Relaxed point defects in GeSi3 (R-3m)

Each is one defect in a periodic cell, named by the atoms that it adds and removes. Nearby atoms may have rearranged, and its site needn't be the most stable one. Unless it was free, the lattice is the bulk crystal's, which may come from another functional.

One interstitial Si atom (Ge12Si37, charge +4), relaxed in r2SCAN:
49
Lattice="7.772 -4.4872 3.1713 0 -8.9744 -3.1713 3.886 6.7308 -9.5138" pbc="T T T"
Ge 3.853 -2.25 -11.48
Si 5.835 -3.296 -10.653
Si 3.84 0.001 -10.659
Si 5.802 -3.374 -8.312
Si 9.714 -3.381 -8.347
Si 3.84 -0.045 -8.317
Si 5.736 3.428 -8.25
Si 7.737 -6.765 -8.229
Ge 7.763 -0.117 -8.181
Si 3.869 -4.461 -7.538
Ge 7.76 -4.487 -7.542
Si 5.714 -1.168 -7.482
Si 9.81 -1.19 -7.484
Ge 3.813 2.191 -7.514
Si 7.844 2.344 -7.432
Si 9.728 -7.839 -5.157
Si 3.914 -4.504 -5.189
Si 1.937 -1.097 -5.171
Si 5.828 -7.846 -5.145
Ge 7.778 -4.488 -5.12
Si 5.859 -1.104 -5.129
Si 9.665 -1.097 -5.141
Ge 3.885 2.248 -5.096
Si 1.994 -5.608 -4.454
Ge 7.784 -8.982 -4.398
Si 3.892 -8.931 -4.37
Si 5.814 -5.624 -4.386
Ge 3.87 -2.257 -4.415
Si 1.922 1.106 -4.362
Si 9.708 -5.639 -4.349
Si 7.761 -2.238 -4.348
Si 5.82 1.097 -4.323
Si 9.687 1.108 -4.338
Si 1.835 -5.641 -2.078
Si 3.897 -9.098 -2.032
Ge 7.784 -8.974 -1.979
Si 5.931 -5.546 -2.037
Si 7.803 -2.256 -1.998
Ge 3.974 -2.215 -1.993
Si 1.975 1.13 -2.007
Ge 4 -6.793 -1.335
Si 1.931 -3.264 -1.267
Si 5.847 -10.1 -1.175
Si 7.804 -6.721 -1.21
Si 5.895 -3.36 -1.199
Si 2.929 -5.035 -0.006
Si 7.709 -6.704 1.138
Si 5.856 -3.328 1.144
Ge 7.792 -4.463 1.968

One interstitial Si atom (Ge12Si37, charge -2), loosely relaxed in r2SCAN:
49
Lattice="7.772 -4.4872 3.1713 0 -8.9744 -3.1713 3.886 6.7308 -9.5138" pbc="T T T"
Ge 3.902 -2.183 -11.424
Si 5.85 -3.375 -10.688
Si 3.895 0.096 -10.66
Si 5.809 -3.357 -8.328
Si 9.732 -3.364 -8.3
Si 3.869 -0.03 -8.319
Ge 7.745 0.043 -8.328
Si 5.923 3.373 -8.295
Ge 7.745 -4.557 -7.56
Si 9.717 -7.813 -7.459
Si 3.895 -4.449 -7.515
Si 5.799 -1.137 -7.52
Ge 3.959 2.229 -7.521
Si 7.836 2.27 -7.474
Si 8.725 -1.669 -6.876
Si 5.815 -7.843 -5.15
Si 3.894 -4.509 -5.154
Si 1.974 -1.076 -5.187
Si 5.878 -1.149 -5.161
Si 1.989 -7.808 -5.146
Si 9.732 -7.817 -5.12
Ge 7.755 -4.49 -5.118
Si 7.755 2.142 -5.132
Ge 3.916 2.241 -5.094
Si 9.746 -1.085 -4.936
Ge 7.766 -8.984 -4.382
Si 1.957 -5.588 -4.373
Si 9.725 -5.591 -4.364
Ge 3.901 -2.249 -4.389
Si 3.895 -8.944 -4.332
Si 5.802 -5.628 -4.349
Si 7.796 -2.226 -4.276
Si 1.943 1.115 -4.334
Si 5.844 1.052 -4.333
Si 3.885 -9.004 -1.987
Ge 7.771 -8.939 -1.954
Si 5.864 -5.613 -1.995
Si 1.893 -5.543 -2.028
Si 7.773 -2.293 -1.924
Ge 3.957 -2.238 -1.949
Ge 3.851 -6.709 -1.274
Si 5.811 -10.089 -1.158
Si 7.836 -6.651 -1.182
Si 5.866 -3.423 -1.157
Si 2.025 -3.365 -1.138
Si 6.144 -7.785 0.613
Si 8.009 -6.639 1.17
Si 5.821 -3.34 1.173
Ge 7.795 -4.416 1.997

One interstitial Si atom (Ge12Si37, charge -1, atomic moments summing to 0.3 μB), loosely relaxed in r2SCAN:
49
Lattice="7.772 -4.4872 3.1713 0 -8.9744 -3.1713 3.886 6.7308 -9.5138" pbc="T T T"
Ge 3.896 -2.196 -11.435
Si 5.851 -3.372 -10.69
Si 3.9 0.082 -10.666
Si 5.808 -3.361 -8.33
Si 9.711 -3.407 -8.311
Si 3.886 -0.031 -8.323
Ge 7.711 0.072 -8.347
Si 5.899 3.378 -8.308
Si 9.714 -7.816 -7.463
Ge 7.73 -4.56 -7.545
Si 3.893 -4.452 -7.511
Si 5.811 -1.151 -7.506
Ge 3.954 2.224 -7.523
Si 7.824 2.29 -7.475
Si 8.716 -1.682 -6.888
Si 3.902 -4.506 -5.152
Si 1.993 -1.067 -5.191
Si 1.991 -7.819 -5.142
Si 5.823 -7.846 -5.147
Si 9.737 -7.817 -5.121
Ge 7.771 -4.483 -5.105
Si 5.891 -1.141 -5.147
Si 7.756 2.148 -5.135
Ge 3.918 2.246 -5.097
Si 9.744 -1.088 -4.931
Ge 7.773 -8.982 -4.372
Si 1.971 -5.594 -4.373
Si 9.743 -5.592 -4.362
Ge 3.913 -2.246 -4.389
Si 3.901 -8.95 -4.338
Si 5.811 -5.629 -4.346
Si 7.802 -2.224 -4.25
Si 1.952 1.119 -4.328
Si 5.848 1.063 -4.328
Si 3.89 -9.001 -1.988
Si 1.896 -5.551 -2.03
Si 5.878 -5.609 -1.988
Ge 3.943 -2.244 -1.953
Ge 7.788 -8.936 -1.948
Si 7.777 -2.293 -1.907
Ge 3.861 -6.709 -1.288
Si 5.82 -10.08 -1.168
Si 7.865 -6.644 -1.193
Si 2.001 -3.37 -1.154
Si 5.862 -3.413 -1.153
Si 6.07 -7.774 0.623
Si 7.983 -6.636 1.155
Si 5.82 -3.338 1.179
Ge 7.79 -4.419 1.992
